Relaxed surfaces of TaNiAs (Pnma)

Miller indices refer to the conventional cell with roughly a = 6.3 Å, b = 3.7 Å, c = 7.3 Å. A slab's termination, or an adsorbate's site, needn't be the most stable one. Unless it was free, the lattice is the bulk crystal's, which may come from another functional.

A (112) slab with H added as an adsorbate (16 As, 1 H, 16 Ni and 16 Ta atoms), relaxed in r2SCAN with the first 27 atoms held:
49
Lattice="7.2893 0 0 -3.6051 9.6576 0 0 0 23.3046" pbc="T T F"
As -0.877 4.356 6.142
As 2.045 1.964 6.162
Ni 0.423 6.243 6.507
As 2.676 5.857 6.688
Ni -2.353 9.389 6.718
Ta 4 3.614 6.812
As -0.263 8.394 6.855
Ni 4.207 0.917 7.011
Ta 2.372 8.477 6.974
Ta -0.487 1.767 7.16
Ta -2.183 6.581 7.173
Ni 1.29 3.968 7.367
Ni -1.176 4.346 8.554
As 4.86 2.346 8.848
As -3.274 9.446 8.787
Ta 2.225 1.758 8.866
Ta 0.637 6.489 9.006
Ni 3.217 7.235 9.162
Ni -1.112 8.599 9.191
Ta 3.326 4.563 9.286
Ta 1.376 9.374 9.345
As 0.804 3.878 9.699
As -1.927 6.344 9.682
Ni -0.311 1.791 9.843
Ni 3.995 2.365 10.962
As 2.88 0.278 11.106
As 2.006 7.469 11.123
Ta -1.287 4.448 11.46
Ta -3.248 9.228 11.545
Ni 1.218 5.223 11.584
Ni 4.137 6.54 11.613
Ta -0.564 7.326 11.798
Ta 1.458 2.393 11.948
As 6.121 1.811 11.976
As 3.358 4.347 12.021
Ni 1.247 9.477 12.253
Ni 2.39 0.162 13.421
Ta 2.301 7.24 13.627
Ta 4.156 2.358 13.657
Ni -0.471 3.234 13.797
Ta 4.961 5.401 13.842
As 0.319 5.448 13.86
Ta 6.995 0.483 14.006
Ni 2.383 4.43 14.052
Ni -0.359 7.572 14.314
As -2.601 7.965 14.377
As 1.652 2.174 14.652
H 5.328 3.574 14.651
As 0.945 9.451 14.662

A (112) slab with H added as an adsorbate (16 As, 1 H, 16 Ni and 16 Ta atoms), relaxed in r2SCAN with the first 27 atoms held:
49
Lattice="7.2893 0 0 -3.6051 9.6576 0 0 0 23.3046" pbc="T T F"
As -0.877 4.356 6.142
As 2.045 1.964 6.162
Ni 0.423 6.243 6.507
As 2.676 5.857 6.688
Ni -2.353 9.389 6.718
Ta 4 3.614 6.812
As -0.263 8.394 6.855
Ni 4.207 0.917 7.011
Ta 2.372 8.477 6.974
Ta -0.487 1.767 7.16
Ta -2.183 6.581 7.173
Ni 1.29 3.968 7.367
Ni -1.176 4.346 8.554
As 4.86 2.346 8.848
As -3.274 9.446 8.787
Ta 2.225 1.758 8.866
Ta 0.637 6.489 9.006
Ni 3.217 7.235 9.162
Ni -1.112 8.599 9.191
Ta 3.326 4.563 9.286
Ta 1.376 9.374 9.345
As 0.804 3.878 9.699
As -1.927 6.344 9.682
Ni -0.311 1.791 9.843
Ni 3.995 2.365 10.962
As 2.88 0.278 11.106
As 2.006 7.469 11.123
Ta -1.281 4.442 11.473
Ni 1.224 5.237 11.583
Ni 4.129 6.543 11.599
Ta -3.248 9.227 11.567
Ta -0.573 7.324 11.804
As 6.126 1.803 11.945
Ta 1.447 2.405 11.928
As 3.362 4.335 12.02
Ni 1.253 9.479 12.257
Ni 2.382 0.174 13.408
Ta 2.298 7.248 13.632
Ta 4.233 2.389 13.684
Ni -0.46 3.276 13.836
Ta 4.964 5.448 13.81
As 0.34 5.443 13.89
Ta 6.955 0.562 14.049
Ni 2.436 4.462 14.073
Ni -0.396 7.553 14.311
As -2.623 8.026 14.364
As 1.718 2.188 14.617
As 0.925 9.406 14.651
H 5.923 2.313 14.785

A (112) slab (16 As, 16 Ni and 16 Ta atoms), relaxed in r2SCAN with the first 27 atoms held:
48
Lattice="7.2893 0 0 -3.6051 9.6576 0 0 0 23.3046" pbc="T T F"
As -0.877 4.356 6.142
As 2.045 1.964 6.162
Ni 0.423 6.243 6.507
As 2.676 5.857 6.688
Ni -2.353 9.389 6.718
Ta 4 3.614 6.812
As -0.263 8.394 6.855
Ni 4.207 0.917 7.011
Ta 2.372 8.477 6.974
Ta -0.487 1.767 7.16
Ta -2.183 6.581 7.173
Ni 1.29 3.968 7.367
Ni -1.176 4.346 8.554
As 4.86 2.346 8.848
As -3.274 9.446 8.787
Ta 2.225 1.758 8.866
Ta 0.637 6.489 9.006
Ni 3.217 7.235 9.162
Ni -1.112 8.599 9.191
Ta 3.326 4.563 9.286
Ta 1.376 9.374 9.345
As 0.804 3.878 9.699
As -1.927 6.344 9.682
Ni -0.311 1.791 9.843
Ni 3.995 2.365 10.962
As 2.88 0.278 11.106
As 2.006 7.469 11.123
Ta -1.297 4.439 11.46
Ta -3.248 9.251 11.522
Ni 1.193 5.217 11.611
Ni 4.151 6.58 11.644
Ta -0.557 7.324 11.797
Ta 1.458 2.4 11.937
As 6.114 1.81 11.958
As 3.353 4.368 12.019
Ni 1.255 9.466 12.251
Ni 2.394 0.189 13.436
Ta 4.172 2.389 13.645
Ta 2.262 7.235 13.631
Ni -0.524 3.241 13.793
Ta 4.996 5.337 13.832
As 0.342 5.421 13.949
Ta 6.971 0.541 13.996
Ni 2.433 4.426 14.089
As -2.597 7.957 14.116
Ni -0.344 7.571 14.297
As 1.637 2.192 14.64
As 0.952 9.459 14.663

A (112) slab (16 As, 16 Ni and 16 Ta atoms), relaxed in HSE06+D4 with the first 27 atoms held:
48
Lattice="7.2893 0 0 -3.6051 9.6576 0 0 0 23.3046" pbc="T T F"
As -0.877 4.356 6.142
As 2.045 1.964 6.162
Ni 0.423 6.243 6.507
As 2.676 5.857 6.688
Ni -2.353 9.389 6.718
Ta 4 3.614 6.812
As -0.263 8.394 6.855
Ni 4.207 0.917 7.011
Ta 2.372 8.477 6.974
Ta -0.487 1.767 7.16
Ta -2.183 6.581 7.173
Ni 1.29 3.968 7.367
Ni -1.176 4.346 8.554
As 4.86 2.346 8.848
As -3.274 9.446 8.787
Ta 2.225 1.758 8.866
Ta 0.637 6.489 9.006
Ni 3.217 7.235 9.162
Ni -1.112 8.599 9.191
Ta 3.326 4.563 9.286
Ta 1.376 9.374 9.345
As 0.804 3.878 9.699
As -1.927 6.344 9.682
Ni -0.311 1.791 9.843
Ni 3.995 2.365 10.962
As 2.88 0.278 11.106
As 2.006 7.469 11.123
Ta -1.306 4.42 11.434
Ni 1.229 5.211 11.547
Ta -3.247 9.255 11.465
Ni 4.144 6.575 11.633
Ta -0.537 7.311 11.742
As 6.119 1.803 11.932
Ta 1.46 2.388 11.911
As 3.358 4.36 12.005
Ni 1.268 9.476 12.173
Ni 2.372 0.15 13.396
Ta 4.165 2.362 13.605
Ta 2.23 7.228 13.6
Ni -0.482 3.216 13.756
Ta 5.007 5.257 13.79
As 0.333 5.408 13.813
Ta 6.972 0.514 13.927
As -2.595 7.88 13.876
Ni 2.387 4.397 14.038
Ni -0.358 7.54 14.277
As 1.649 2.148 14.573
As 0.95 9.426 14.556

A (112) slab with H added as an adsorbate (16 As, 1 H, 16 Ni and 16 Ta atoms), relaxed in HSE06+D4 with the first 27 atoms held:
49
Lattice="7.2893 0 0 -3.6051 9.6576 0 0 0 23.3046" pbc="T T F"
As -0.877 4.356 6.142
As 2.045 1.964 6.162
Ni 0.423 6.243 6.507
As 2.676 5.857 6.688
Ni -2.353 9.389 6.718
Ta 4 3.614 6.812
As -0.263 8.394 6.855
Ni 4.207 0.917 7.011
Ta 2.372 8.477 6.974
Ta -0.487 1.767 7.16
Ta -2.183 6.581 7.173
Ni 1.29 3.968 7.367
Ni -1.176 4.346 8.554
As 4.86 2.346 8.848
As -3.274 9.446 8.787
Ta 2.225 1.758 8.866
Ta 0.637 6.489 9.006
Ni 3.217 7.235 9.162
Ni -1.112 8.599 9.191
Ta 3.326 4.563 9.286
Ta 1.376 9.374 9.345
As 0.804 3.878 9.699
As -1.927 6.344 9.682
Ni -0.311 1.791 9.843
Ni 3.995 2.365 10.962
As 2.88 0.278 11.106
As 2.006 7.469 11.123
Ta -1.306 4.423 11.43
Ni 1.237 5.21 11.54
Ta -3.247 9.253 11.466
Ni 4.135 6.556 11.623
Ta -0.534 7.296 11.739
As 6.118 1.794 11.942
Ta 1.46 2.383 11.919
As 3.352 4.352 12.013
Ni 1.261 9.467 12.179
Ni 2.396 0.15 13.394
Ta 4.167 2.345 13.61
Ta 2.239 7.221 13.594
Ni -0.428 3.207 13.753
Ta 4.994 5.276 13.796
As 0.33 5.417 13.783
Ta 6.987 0.462 13.927
As -2.574 7.873 13.874
Ni 2.368 4.383 14.036
Ni -0.343 7.538 14.291
As 1.654 2.119 14.587
H 5.358 3.492 14.631
As 0.957 9.416 14.564
